Fe3GaSb2 (P6/mmm)

This crystal was derived from Fe3GaSn2 (P6/mmm; itself a constructed crystal) by replacing Sn by Sb.

The DFT code relaxed the cell in r2SCAN, with the DFT code's soft PAW datasets, plane waves to 500 eV, Gaussian smearing of 0.1 eV. A copy was also relaxed with the hybrid HSE06 and PBEsol.

Computing times, on virtual CPUs of a shared AMD EPYC server
Method | k-points | One run
r2SCAN | 7×7×4 | 90 s on 1 CPU
PBEsol | 7×7×4 | 55 s on 1 CPU
HSE06 | 7×7×4 | 42 s on 16 CPUs
HSE12 | 7×7×4 | 40 s on 16 CPUs
PBEsol+DMFT (w2dynamics) | 10×10×10 | not given
One run is the wall time to compute the 12-atom cell from scratch, at fixed geometry with those k-points, plus any analysis of its bands, orbitals and charges, which differs between methods. DMFT's k-points and times are for primitive cells, which can have fewer atoms, and one run covers its bands and all the iterations of its loop.

r2SCAN tends to overstate a metal's moments. HSE06 tends to make a metal's bands too wide and its moments too large, so a GGA is often nearer to measurement. The density of states is a broadened average over interpolated bands, and can be 20% or more from the value at the Fermi level itself. Bulk Fe3GaSb2 was computed with one antiparallel order, which can lower its symmetry. At its relaxed geometry under PBEsol, the parallel order ends about 35 meV per magnetic atom higher, and no other order was tried. That test may not hold for r2SCAN, which finds much larger moments.

The crystal is hexagonal (P6/mmm). Its 12-atom cell in fractional coordinates:
a, b, c = 5.244, 5.244, 8.908 Å; α, β, γ = 90°, 90°, 120°
Fe 0.5 0 0
Fe 0.5 0.5 0
Fe 0 0.5 0
Fe 0.5 0 0.5
Fe 0.5 0.5 0.5
Fe 0 0.5 0.5
Ga 0 0 0
Ga 0 0 0.5
Sb 0.3333 0.6667 0.25
Sb 0.6667 0.3333 0.25
Sb 0.3333 0.6667 0.75
Sb 0.6667 0.3333 0.75

At 0 K, r2SCAN finds no imaginary vibration at the zone centre. In r2SCAN it is unstable against its elements.

Property | r2SCAN | HSE06 | PBEsol
Formation energy (eV/atom) | 0.135 | 0.101 | 0.001
Volume per atom (Å³) | 17.68 | 18.45 | 16.10
Bulk modulus (GPa) | n/a | n/a | 130
Density of states within 0.4 eV of E_F (states/eV per atom) | 0.62 | 0.41 | 0.95
Shear modulus (GPa) | n/a | n/a | 54
Debye temperature from elasticity (K) | n/a | n/a | 336

It has no band gap in r2SCAN, and the states at the Fermi level are mainly Fe d. It has none in HSE06 or HSE12 either. Dynamical mean-field theory (PBEsol+DMFT in w2dynamics; U = 6.6 eV and J = 0.82 eV on Fe d; a static U of 2 eV on Sb p) describes the paramagnet at 600 K. Such results depend on U and J, and some true Mott insulators stay metals. The paramagnet is a metal whose quasiparticles are damped, so its mass enhancement is rough. It has a mass enhancement of 3.8 and unscreened d moments of up to 1.6 μB.